Relaxed structures from a DFT study of interstitial H in amorphous In-Ga-Zn oxide (In:Ga:Zn = 2:1:1)

They can include metastable forms and reference structures, such as a clean host or a free molecule. Learned potentials proposed many of the starting structures, and made any amorphous part.

A periodic cell (Ga18HIn36O99Zn18, charge +1), relaxed in HSE06:
172
Lattice="13.0742 0 0 0 13.0742 0 0 0 13.0742" pbc="T T T"
Zn 1.494 5.032 0.072
In 3.445 9.461 0.097
O 0.926 3.101 0.157
O 8.447 6.048 0.155
In 6.173 1.793 0.545
O 9.399 9.912 0.477
O 3.013 0.437 0.565
Zn 7.619 4.375 0.572
O 11.043 1.803 0.69
O 8.158 2.435 0.717
O 0.183 6.487 0.746
O 2.994 7.537 0.719
Zn 2.746 2.479 0.801
O 5.834 7.418 0.755
Ga 10.68 8.682 0.753
Zn 1.678 12.189 1.025
O 12.806 12.353 0.952
In 4.387 5.979 1.264
O 2.857 4.539 1.363
O 12.307 9.294 1.452
O 6.877 11.026 1.517
In 12.544 2.9 1.701
O 6.06 4.538 1.728
Zn 1.381 7.699 1.665
O 10.166 12.513 1.686
O 11.294 4.554 1.885
Ga 11.813 6.266 1.892
Zn 8.485 6.888 1.939
O 4.072 10.249 1.916
Zn 8.776 11.096 1.947
O 10.376 7.397 2.03
In 5.879 9.145 2.006
In 9.357 1.321 2.092
O 5.5 1.26 2.355
In 3.737 0.256 2.753
O 2.5 1.976 2.755
O 7.578 8.363 2.818
O 2.188 12.001 2.895
In 11.874 12.468 2.853
O 1.571 8.837 3.128
O 12.664 1.322 3.309
O 0.655 3.79 3.317
O 8.432 5.417 3.322
In 2.787 4.04 3.382
Zn 10.044 4.386 3.372
O 8.129 0.335 3.467
Ga 6.14 4.785 3.536
O 4.255 5.482 3.523
Ga 3.213 9.617 3.457
O 10.053 2.506 3.601
O 12.562 6.886 3.554
In 12.624 9.095 3.618
O 4.654 8.481 3.744
O 9.239 10.598 3.758
O 12.889 11.154 3.998
In 6.49 1.31 4.226
H 11.896 6.627 4.213
Ga 1.223 1.865 4.257
Ga 8.126 9.265 4.286
O 4.711 0.177 4.688
O 6.372 3.33 4.668
Ga 1.53 11.748 4.702
O 6.373 6.124 4.83
Ga 13.02 4.463 4.876
O 11.25 4.901 4.941
Ga 8.178 6.239 4.966
O 3.066 10.656 4.999
O 10.837 12.76 5.008
In 11.203 1.712 5.088
In 8.756 12.129 5.096
O 2.736 2.887 5.154
In 4.466 6.975 5.167
O 1.771 0.423 5.265
O 8.835 7.897 5.28
O 6.971 10.273 5.405
O 11.686 9.139 5.472
O 1.351 5.307 5.614
Zn 5.634 11.816 5.599
O 12.974 2.711 5.704
O 2.688 7.925 5.918
O 7.135 0.121 5.992
Zn 3.566 1.206 5.976
In 11.727 11.155 6.151
O 8.364 5.045 6.356
O 0.684 11.268 6.417
Zn 2.863 4.288 6.475
O 4.453 5.348 6.647
Zn 1.332 6.928 6.628
In 6.302 4.067 6.676
In 10.3 4.463 6.75
O 9.599 10.756 6.657
O 10.127 2.312 6.769
In 10.13 8.573 6.798
In 3.395 9.629 6.802
O 4.988 2.331 7.1
O 5.079 8.154 7.122
In 6.633 9.507 7.346
O 5.075 11.056 7.299
O 10.407 6.511 7.443
Zn 6.527 1.059 7.605
In 0.214 2.848 7.837
O 3.193 0.32 7.887
O 8.297 8.276 8.035
In 1.35 12.365 7.984
O 7.647 2.683 8.09
O 2.169 3.57 8.171
O 11.76 4.215 8.165
O 0.475 6.528 8.227
O 0.092 0.922 8.255
Ga 9.295 1.806 8.343
Zn 8.455 6.24 8.252
O 6.646 5.359 8.378
In 4.953 6.498 8.449
O 11.501 8.696 8.447
Zn 9.436 11.559 8.44
O 2.757 10.628 8.461
O 11.352 11.838 8.482
Ga 11.8 6.872 8.599
Ga 4.258 12.021 8.742
O 8.527 0.147 8.759
In 3.782 2.204 8.887
O 5.57 0.301 9.194
O 3.154 6.244 9.357
O 6.629 9.86 9.428
In 1.411 5.16 9.492
O 10.568 2.116 9.698
O 9.065 5.022 9.706
In 11.948 0.276 9.802
Ga 8.233 8.989 9.795
In 11.955 10.18 9.812
O 0.542 11.63 9.771
O 5.079 3.496 9.9
In 7.268 3.857 9.859
Ga 11.37 4.006 10.015
O 9.564 10.245 9.962
O 0.177 3.57 10.122
O 11.687 6.071 10.273
In 7.204 0.195 10.476
O 5.345 7.303 10.48
In 2.002 10.379 10.541
O 2.714 1.75 10.646
Zn 5.221 9.316 10.627
O 3.74 11.755 10.551
O 0.328 9.009 10.855
O 7.779 2.101 11.019
O 8.283 7.615 10.964
Ga 3.402 6.891 11.084
O 3.272 8.768 11.115
Zn 0.959 2.284 11.39
O 1.534 6.061 11.442
In 9.753 6.086 11.492
O 12.76 0.87 11.557
Ga 4.873 4.016 11.628
O 7.663 11.613 11.601
In 3.787 0.386 11.739
O 10.583 4.064 11.713
In 12.887 7.228 11.699
O 10.116 0.16 11.816
O 6.657 4.637 11.817
O 11.663 11.047 11.751
In 9.671 2.225 11.922
In 9.622 11.141 11.912
In 6.687 6.8 12.044
O 4.075 5.548 12.193
O 5.796 0.102 12.413
O 10.979 7.617 12.352
O 5.344 9.992 12.443
O 4.502 2.61 12.743
O 1.803 10.694 12.765
Ga 11.673 0.204 12.889
Ga 6.37 11.419 12.897
Zn 12.938 10.449 13.056

A periodic cell (Ga18HIn36O99Zn18, charge -1), relaxed in r2SCAN:
172
Lattice="13.0742 0 0 0 13.0742 0 0 0 13.0742" pbc="T T T"
O 0.916 3.08 0.143
Zn 1.498 5.019 0.087
In 3.412 9.293 0.143
O 8.458 6.056 0.204
In 6.282 1.796 0.529
O 9.337 9.789 0.518
O 3.011 0.449 0.596
O 11.119 1.584 0.598
Zn 7.694 4.355 0.602
O 0.186 6.423 0.672
O 5.742 7.462 0.707
Zn 2.724 2.46 0.81
O 8.267 2.456 0.768
Ga 10.678 8.639 0.83
O 9.279 12.461 0.849
O 2.893 7.436 0.938
O 12.886 12.331 0.927
Zn 1.738 12.119 1.064
H 10.16 12.243 1.226
O 2.908 4.463 1.308
In 4.393 5.954 1.291
O 12.266 9.326 1.532
O 6.727 10.983 1.515
In 12.557 2.842 1.719
O 6.101 4.551 1.719
O 11.272 4.502 1.809
Ga 11.862 6.212 1.891
O 4.034 10.241 1.885
Zn 8.541 6.877 1.97
Zn 1.358 7.465 2.042
In 5.829 9.112 2.035
Zn 8.573 10.898 1.987
In 9.447 1.201 2.107
O 10.438 7.354 2.146
O 5.556 1.299 2.345
In 3.75 0.327 2.752
O 2.466 1.999 2.789
O 7.593 8.351 2.776
In 11.877 12.498 2.822
O 2.262 11.974 2.936
O 1.555 8.973 3.222
O 12.746 1.372 3.322
O 0.675 3.961 3.288
Zn 10.041 4.367 3.328
O 8.408 5.395 3.333
In 2.812 4.025 3.364
O 12.94 6.801 3.356
O 8.188 0.267 3.499
Ga 6.209 4.791 3.533
O 4.286 5.475 3.522
Ga 3.217 9.701 3.47
O 10.066 2.493 3.577
O 4.601 8.453 3.705
In 12.597 9.141 3.678
O 9.201 10.587 3.776
O 12.938 11.256 4.129
In 6.549 1.3 4.224
Ga 8.046 9.258 4.287
Ga 1.171 1.972 4.409
Ga 13.027 5.207 4.463
O 4.703 0.26 4.674
O 6.407 3.333 4.67
O 11.241 4.975 4.802
Ga 1.636 11.791 4.751
O 6.403 6.125 4.851
Ga 8.218 6.238 4.992
O 3.28 10.752 5.033
In 11.212 1.66 5.074
O 2.735 2.959 5.194
In 4.507 7.003 5.18
O 6.747 10.247 5.203
In 8.71 12.085 5.193
O 1.827 0.466 5.318
O 8.779 7.931 5.322
O 11.592 9.284 5.535
Zn 5.474 11.77 5.491
O 10.704 12.751 5.517
O 12.957 2.619 5.707
O 1.266 5.443 5.699
O 7.076 0.116 6
Zn 3.586 1.268 5.987
O 2.75 7.983 5.978
In 11.946 11.242 6.237
O 8.426 5.052 6.378
Zn 2.8 4.4 6.461
O 0.922 11.188 6.489
In 10.44 4.519 6.638
O 4.454 5.375 6.642
O 10.104 2.408 6.702
In 6.323 4.067 6.68
Zn 1.415 7.025 6.769
In 3.53 9.674 6.849
In 10.075 8.621 6.868
O 8.911 10.566 6.874
O 4.985 2.34 7.093
O 5.231 8.22 7.09
In 6.835 9.65 7.296
O 5.169 11.132 7.33
O 10.478 6.549 7.391
Zn 6.49 1.029 7.595
In 0.201 2.842 7.748
O 3.233 0.335 7.937
O 7.599 2.675 8.084
O 2.165 3.577 8.141
O 11.842 4.321 8.131
O 8.324 8.165 8.139
In 1.411 12.381 8.077
O 0.055 0.887 8.217
Ga 9.277 1.859 8.242
Zn 8.515 6.187 8.238
O 6.683 5.342 8.39
In 5.032 6.564 8.409
O 0.543 6.681 8.365
O 11.323 11.735 8.375
O 11.502 8.721 8.499
Zn 9.386 11.534 8.487
Ga 11.82 6.891 8.604
O 2.879 10.606 8.558
O 8.583 0.186 8.755
Ga 4.318 12.038 8.796
In 3.791 2.252 8.882
O 5.605 0.334 9.233
O 3.207 6.19 9.289
O 6.673 9.869 9.431
In 1.411 5.131 9.476
O 10.554 2.225 9.58
In 11.77 0.354 9.689
O 9.141 4.99 9.7
Ga 8.256 8.972 9.845
O 0.522 11.525 9.761
O 5.129 3.495 9.913
In 7.313 3.84 9.879
In 11.915 10.189 9.909
Ga 11.323 4.046 9.962
O 0.141 3.574 10.107
O 9.608 10.24 10.061
O 11.679 6.094 10.285
O 5.369 7.315 10.447
In 7.262 0.195 10.484
Zn 5.243 9.31 10.601
In 2.038 10.392 10.608
O 3.724 11.841 10.599
O 2.746 1.864 10.665
Ga 3.428 6.834 11.012
O 8.296 7.602 11.027
O 7.806 2.095 11.106
O 3.238 8.694 11.138
O 0.257 9.086 11.106
O 10.299 0.175 11.426
O 12.942 0.788 11.354
Zn 0.961 2.332 11.36
O 1.595 6.026 11.42
In 9.773 6.078 11.534
Ga 4.91 4.003 11.644
O 7.619 11.546 11.564
O 10.615 4.052 11.725
In 12.912 7.182 11.742
In 3.822 0.484 11.766
O 6.71 4.621 11.839
O 11.668 11.143 11.923
In 9.747 2.183 11.973
In 9.579 11.186 12.027
In 6.676 6.784 12.06
O 4.158 5.575 12.186
O 5.828 0.103 12.423
O 10.986 7.595 12.417
O 5.265 9.983 12.394
Ga 11.899 0.044 12.629
O 4.555 2.582 12.747
O 1.858 10.655 12.804
Ga 6.307 11.392 12.867
Zn 13.009 10.297 13.067

A periodic cell (Ga18HIn36O99Zn18, charge -1), relaxed in HSE06:
172
Lattice="13.0742 0 0 0 13.0742 0 0 0 13.0742" pbc="T T T"
O 0.922 3.079 0.15
Zn 1.5 5.022 0.08
In 3.42 9.28 0.129
O 8.45 6.04 0.199
In 6.272 1.746 0.549
O 9.371 9.798 0.497
O 3.024 0.447 0.597
O 11.118 1.594 0.583
Zn 7.664 4.343 0.602
O 0.19 6.433 0.664
O 5.732 7.46 0.686
O 8.24 2.431 0.768
Zn 2.737 2.464 0.813
Ga 10.689 8.63 0.815
O 9.262 12.461 0.845
O 2.903 7.44 0.944
O 12.902 12.335 0.909
Zn 1.759 12.11 1.056
H 10.137 12.246 1.22
O 2.903 4.48 1.319
In 4.39 5.953 1.281
O 12.268 9.323 1.529
O 6.723 10.938 1.479
In 12.562 2.841 1.713
O 6.097 4.588 1.742
O 11.304 4.503 1.821
Ga 11.873 6.218 1.883
O 4.037 10.195 1.878
Zn 8.547 6.864 1.978
Zn 1.356 7.477 2.035
In 5.822 9.086 2.042
Zn 8.569 10.872 1.964
In 9.456 1.188 2.111
O 10.443 7.348 2.122
O 5.551 1.279 2.362
In 3.739 0.339 2.781
O 2.492 2.015 2.784
O 7.593 8.357 2.777
In 11.88 12.527 2.794
O 2.294 11.956 2.929
O 1.551 8.968 3.239
O 12.762 1.391 3.298
O 0.689 3.952 3.312
Zn 10.065 4.368 3.338
In 2.812 4.03 3.361
O 8.435 5.401 3.35
O 12.938 6.798 3.351
O 8.187 0.304 3.518
O 4.274 5.477 3.534
Ga 3.215 9.7 3.471
O 10.081 2.489 3.561
Ga 6.176 4.797 3.553
O 4.599 8.453 3.722
In 12.606 9.178 3.667
O 9.149 10.603 3.778
O 12.938 11.281 4.11
In 6.543 1.308 4.232
Ga 8.03 9.255 4.3
Ga 1.166 1.989 4.397
Ga 13.034 5.218 4.457
O 4.718 0.256 4.686
O 6.398 3.337 4.686
Ga 1.634 11.801 4.744
O 11.262 4.954 4.821
O 6.404 6.137 4.843
Ga 8.217 6.238 4.996
O 3.242 10.733 5.042
In 11.197 1.668 5.068
O 2.73 2.971 5.186
In 4.511 7.008 5.189
O 6.727 10.209 5.234
In 8.723 12.103 5.183
O 1.856 0.479 5.263
O 8.785 7.931 5.319
O 11.59 9.316 5.518
Zn 5.516 11.783 5.522
O 10.69 12.774 5.559
O 12.951 2.566 5.718
O 1.251 5.45 5.711
O 7.085 0.112 5.999
Zn 3.581 1.276 5.982
O 2.775 7.977 6.017
In 11.937 11.265 6.226
O 8.433 5.07 6.393
Zn 2.792 4.403 6.46
O 0.89 11.258 6.487
In 10.447 4.534 6.648
O 4.455 5.377 6.636
O 10.095 2.432 6.691
In 6.309 4.06 6.692
Zn 1.404 7.033 6.765
In 3.551 9.676 6.849
In 10.083 8.623 6.856
O 8.918 10.566 6.867
O 4.974 2.343 7.111
O 5.238 8.214 7.118
In 6.84 9.637 7.308
O 5.168 11.123 7.343
O 10.5 6.558 7.386
Zn 6.489 1.033 7.599
In 0.2 2.832 7.739
O 3.22 0.34 7.952
O 7.597 2.679 8.083
O 2.15 3.577 8.143
O 11.847 4.3 8.133
O 8.342 8.166 8.136
In 1.408 12.376 8.105
Ga 9.277 1.871 8.231
Zn 8.496 6.185 8.232
O 0.086 0.901 8.269
O 6.655 5.327 8.384
In 5.019 6.554 8.408
O 0.537 6.689 8.37
O 11.335 11.755 8.392
O 11.496 8.737 8.495
O 2.88 10.601 8.547
Zn 9.398 11.537 8.477
Ga 11.819 6.912 8.613
O 8.597 0.196 8.75
Ga 4.307 12.042 8.795
In 3.775 2.257 8.89
O 5.621 0.306 9.229
O 3.209 6.165 9.292
O 6.688 9.845 9.429
In 1.399 5.14 9.467
O 10.563 2.227 9.557
In 11.753 0.376 9.689
O 9.095 5.014 9.714
Ga 8.276 8.966 9.842
O 0.539 11.487 9.761
O 5.133 3.462 9.93
In 7.303 3.839 9.879
In 11.919 10.199 9.907
Ga 11.35 4.037 9.968
O 0.154 3.593 10.123
O 9.612 10.244 10.065
O 11.669 6.094 10.279
In 7.274 0.206 10.469
O 5.364 7.287 10.453
Zn 5.254 9.274 10.59
In 2.045 10.372 10.608
O 3.69 11.857 10.586
O 2.77 1.87 10.687
Ga 3.423 6.815 11.01
O 8.294 7.61 11.039
O 7.829 2.095 11.08
O 3.228 8.673 11.131
O 0.235 9.079 11.112
O 12.936 0.787 11.34
O 10.3 0.191 11.428
Zn 0.965 2.323 11.358
O 1.579 6.03 11.406
In 9.761 6.07 11.529
O 7.628 11.575 11.558
Ga 4.91 3.988 11.652
O 10.595 4.043 11.701
In 12.904 7.178 11.735
In 3.817 0.468 11.772
O 6.697 4.625 11.836
O 11.661 11.159 11.911
In 9.741 2.182 11.979
In 9.581 11.201 12.019
In 6.685 6.776 12.059
O 4.129 5.547 12.183
O 5.817 0.091 12.42
O 10.986 7.563 12.42
O 5.24 9.998 12.357
Ga 11.903 0.052 12.624
O 4.579 2.582 12.775
O 1.867 10.633 12.798
Ga 6.306 11.377 12.843
Zn 13.005 10.313 13.056

A periodic cell (Ga18HIn36O99Zn18, charge -1), relaxed in r2SCAN:
172
Lattice="13.0742 0 0 0 13.0742 0 0 0 13.0742" pbc="T T T"
Zn 1.477 5.045 0.073
In 3.442 9.473 0.09
O 0.941 3.093 0.176
O 8.437 6.082 0.179
In 6.252 1.832 0.477
O 12.77 8.941 0.49
O 9.71 10.036 0.511
O 2.983 0.488 0.589
Ga 10.908 8.687 0.631
Zn 7.638 4.428 0.667
O 0.123 6.325 0.708
O 5.703 7.495 0.72
O 11.073 1.846 0.803
Zn 2.759 2.519 0.827
O 8.209 2.512 0.818
O 2.841 7.609 0.781
O 12.791 12.216 0.897
Zn 1.67 12.187 1.011
In 4.274 6.092 1.332
O 2.856 4.534 1.363
Zn 1.112 7.916 1.539
O 7.001 10.975 1.496
O 6.02 4.626 1.719
In 12.615 2.909 1.787
O 10.269 12.524 1.824
Zn 8.633 6.922 1.934
O 10.517 7.412 1.885
O 4.072 10.304 1.911
O 11.243 4.485 1.96
Ga 11.862 6.176 1.983
In 5.893 9.17 2.005
Zn 8.901 11.08 1.996
In 9.392 1.307 2.166
O 5.493 1.346 2.3
H 11.498 9.703 2.622
In 3.709 0.342 2.727
O 2.392 2.01 2.811
O 7.62 8.341 2.752
O 2.15 12.069 2.889
In 12.008 12.348 2.887
O 1.461 8.95 3.129
O 8.505 5.462 3.304
O 8.082 0.226 3.41
O 12.663 1.284 3.363
O 0.599 3.916 3.377
In 2.707 4.064 3.415
Ga 3.176 9.562 3.396
Zn 10.024 4.312 3.456
Ga 6.049 4.791 3.524
O 4.2 5.484 3.559
O 12.682 6.761 3.572
O 4.566 8.341 3.578
O 9.871 2.445 3.789
O 9.221 10.588 3.845
In 12.527 8.967 3.855
In 6.519 1.321 4.173
O 12.984 11.203 4.22
Ga 8.06 9.258 4.255
Ga 1.181 1.89 4.449
O 4.702 0.246 4.64
O 6.323 3.335 4.636
Ga 12.948 5.165 4.569
Ga 1.676 11.74 4.727
O 6.367 6.103 4.83
O 3.275 10.685 4.911
O 11.236 4.682 4.994
Ga 8.187 6.213 4.959
In 11.23 1.701 5.14
O 6.685 10.181 5.134
O 2.754 2.915 5.215
In 4.47 7.01 5.176
In 8.72 12.127 5.155
O 10.79 12.709 5.228
O 8.766 7.905 5.3
O 1.856 0.397 5.376
Zn 5.53 11.768 5.411
O 1.338 5.415 5.619
O 11.634 9.242 5.734
O 13.027 2.507 5.786
O 2.696 8.007 5.921
O 7.104 0.158 5.977
Zn 3.655 1.282 5.986
In 11.979 11.242 6.219
O 8.329 4.981 6.334
Zn 2.781 4.357 6.494
O 0.98 11.115 6.492
In 6.261 4.122 6.638
O 4.401 5.4 6.65
Zn 1.415 6.992 6.731
In 10.279 4.381 6.79
In 3.511 9.693 6.775
O 8.862 10.574 6.83
O 10.18 2.25 6.886
In 10.019 8.558 6.883
O 5.034 2.389 7.124
O 5.18 8.219 7.061
In 6.801 9.65 7.243
O 5.183 11.15 7.237
O 10.358 6.431 7.417
Zn 6.564 1.1 7.585
In 0.181 2.834 7.83
O 3.323 0.378 7.892
In 1.492 12.47 7.918
O 8.236 8.151 8.099
O 7.713 2.634 8.205
O 2.153 3.587 8.191
O 0.461 6.512 8.231
O 0.098 0.892 8.329
O 11.743 4.213 8.254
Zn 8.424 6.182 8.269
O 11.36 11.685 8.275
O 6.61 5.326 8.381
In 4.979 6.585 8.429
Zn 9.398 11.497 8.435
Ga 9.371 1.781 8.468
O 11.402 8.526 8.502
O 2.937 10.667 8.471
Ga 11.754 6.705 8.602
Ga 4.406 12.05 8.734
O 8.67 0.113 8.916
In 3.775 2.256 8.91
O 5.668 0.346 9.189
O 3.142 6.281 9.31
O 6.617 9.897 9.384
In 1.387 5.172 9.537
In 11.991 10.08 9.647
O 0.615 11.629 9.64
O 9.008 5.029 9.757
Ga 8.181 8.971 9.805
In 12.076 0.072 9.888
O 10.6 2.082 9.858
In 7.231 3.838 9.906
O 9.573 10.184 9.937
O 5.041 3.536 9.952
Ga 11.43 3.967 10.129
O 0.217 3.535 10.186
O 11.746 5.992 10.315
In 2.119 10.419 10.446
In 7.247 0.178 10.523
O 5.342 7.317 10.458
O 3.869 11.79 10.541
O 2.682 1.699 10.645
Zn 5.251 9.347 10.612
O 0.401 9.086 10.754
Ga 3.39 6.908 11.05
O 8.21 7.651 11.028
O 3.304 8.784 11.109
O 7.687 2.099 11.19
Zn 0.962 2.239 11.444
O 1.546 6.136 11.448
O 11.687 11.316 11.374
In 9.734 6.11 11.486
O 7.668 11.517 11.563
O 12.71 0.876 11.658
Ga 4.851 4.057 11.689
In 3.81 0.39 11.774
O 10.566 4.087 11.79
In 12.894 7.357 11.793
O 6.644 4.635 11.875
In 9.659 11.132 11.852
In 9.652 2.252 12.012
O 9.958 0.166 12.127
In 6.637 6.799 12.083
O 10.872 7.753 12.099
O 4.07 5.612 12.221
O 5.834 0.077 12.447
O 5.361 9.993 12.446
Zn 13.046 10.566 12.588
O 1.939 10.867 12.624
O 4.496 2.593 12.735
Ga 6.418 11.396 12.906
Ga 11.616 0.244 13.022

A periodic cell (Ga18HIn36O99Zn18, charge -1), relaxed in HSE06:
172
Lattice="13.0742 0 0 0 13.0742 0 0 0 13.0742" pbc="T T T"
Zn 1.475 5.054 0.073
In 3.457 9.456 0.074
O 0.943 3.096 0.187
O 8.429 6.066 0.18
In 6.231 1.788 0.511
O 12.76 8.948 0.478
O 9.741 10.052 0.488
O 2.997 0.481 0.585
Ga 10.906 8.679 0.609
Zn 7.613 4.409 0.658
O 0.124 6.341 0.701
O 5.691 7.5 0.7
O 11.087 1.847 0.803
Zn 2.764 2.518 0.826
O 8.18 2.478 0.81
O 2.848 7.613 0.785
O 12.805 12.237 0.867
Zn 1.698 12.167 0.992
In 4.274 6.089 1.317
O 2.854 4.55 1.371
Zn 1.113 7.936 1.528
O 7.003 10.945 1.471
O 6.019 4.656 1.74
In 12.617 2.913 1.792
Zn 8.635 6.913 1.944
O 10.517 7.412 1.863
O 4.071 10.259 1.903
O 10.271 12.525 1.87
O 11.276 4.496 1.967
Ga 11.868 6.192 1.975
In 5.888 9.153 2.011
Zn 8.913 11.057 1.99
In 9.398 1.305 2.156
O 5.474 1.328 2.323
H 11.487 9.677 2.632
In 3.686 0.351 2.757
O 2.403 2.023 2.801
O 7.61 8.341 2.763
In 12.05 12.375 2.842
O 2.159 12.056 2.876
O 1.451 8.944 3.14
O 8.541 5.473 3.325
O 8.085 0.271 3.429
O 12.674 1.292 3.35
O 0.607 3.906 3.397
In 2.705 4.064 3.404
Ga 3.171 9.551 3.4
Zn 10.051 4.316 3.461
Ga 6.016 4.789 3.542
O 4.186 5.482 3.569
O 12.674 6.766 3.571
O 4.565 8.342 3.6
O 9.92 2.441 3.756
In 12.524 8.976 3.86
O 9.175 10.595 3.854
In 6.506 1.322 4.181
O 12.964 11.23 4.204
Ga 8.038 9.253 4.274
Ga 1.173 1.906 4.443
O 4.709 0.24 4.65
O 6.32 3.334 4.648
Ga 12.948 5.176 4.562
Ga 1.661 11.746 4.72
O 6.366 6.099 4.829
O 3.229 10.664 4.918
O 11.25 4.68 5.006
Ga 8.184 6.211 4.967
In 11.216 1.698 5.147
In 8.723 12.14 5.149
O 2.743 2.93 5.201
In 4.475 7.009 5.184
O 6.667 10.155 5.166
O 1.884 0.409 5.319
O 8.759 7.905 5.311
O 10.761 12.729 5.295
Zn 5.569 11.785 5.45
O 1.305 5.421 5.649
O 11.633 9.26 5.735
O 13.015 2.461 5.797
O 7.103 0.149 5.976
Zn 3.645 1.288 5.98
O 2.722 7.998 5.958
In 11.96 11.257 6.212
O 8.335 4.995 6.353
Zn 2.772 4.363 6.487
O 0.94 11.181 6.482
In 6.253 4.12 6.643
O 4.402 5.401 6.644
Zn 1.402 7.002 6.734
In 10.294 4.398 6.792
In 3.538 9.691 6.772
O 8.859 10.57 6.834
O 10.165 2.279 6.877
In 10.02 8.559 6.878
O 5.022 2.394 7.134
O 5.19 8.212 7.084
In 6.809 9.638 7.26
O 5.179 11.136 7.255
O 10.376 6.436 7.419
Zn 6.56 1.106 7.59
In 0.182 2.825 7.823
O 3.312 0.383 7.901
In 1.498 12.457 7.939
O 8.252 8.147 8.105
O 7.708 2.636 8.203
O 2.139 3.587 8.186
O 11.755 4.195 8.251
Zn 8.411 6.175 8.256
O 0.46 6.545 8.256
O 11.369 11.693 8.284
O 0.14 0.9 8.362
O 6.586 5.312 8.375
In 4.971 6.575 8.427
Zn 9.405 11.499 8.435
Ga 9.37 1.791 8.461
O 11.392 8.543 8.5
O 2.924 10.657 8.454
Ga 11.752 6.728 8.612
Ga 4.394 12.055 8.732
O 8.676 0.122 8.908
In 3.761 2.268 8.911
O 5.679 0.32 9.184
O 3.151 6.247 9.315
O 6.632 9.875 9.387
In 1.376 5.183 9.528
In 11.994 10.087 9.64
O 0.623 11.609 9.641
O 10.605 2.084 9.843
O 8.97 5.048 9.769
Ga 8.2 8.961 9.808
In 12.096 0.06 9.876
In 7.223 3.836 9.9
O 9.57 10.19 9.949
O 5.05 3.503 9.967
Ga 11.444 3.965 10.125
O 0.227 3.559 10.195
O 11.73 5.989 10.308
In 2.123 10.399 10.436
In 7.253 0.189 10.505
O 5.341 7.291 10.463
O 3.828 11.809 10.523
Zn 5.262 9.309 10.605
O 2.713 1.721 10.665
O 0.387 9.086 10.752
Ga 3.389 6.89 11.045
O 8.209 7.658 11.048
O 7.717 2.098 11.149
O 3.302 8.766 11.095
Zn 0.972 2.255 11.44
O 1.534 6.143 11.435
O 11.688 11.327 11.351
In 9.722 6.096 11.488
O 12.723 0.886 11.625
O 7.686 11.562 11.571
Ga 4.856 4.045 11.694
In 3.808 0.382 11.773
O 10.55 4.074 11.768
In 12.891 7.355 11.785
In 9.669 11.154 11.843
O 6.637 4.639 11.87
In 9.652 2.243 11.982
O 9.981 0.175 12.139
In 6.646 6.791 12.084
O 10.876 7.718 12.1
O 4.048 5.588 12.217
O 5.824 0.072 12.445
O 5.347 10.012 12.415
Zn 13.048 10.564 12.566
O 1.948 10.836 12.615
O 4.517 2.602 12.766
Ga 6.421 11.39 12.891
Ga 11.647 0.275 12.995
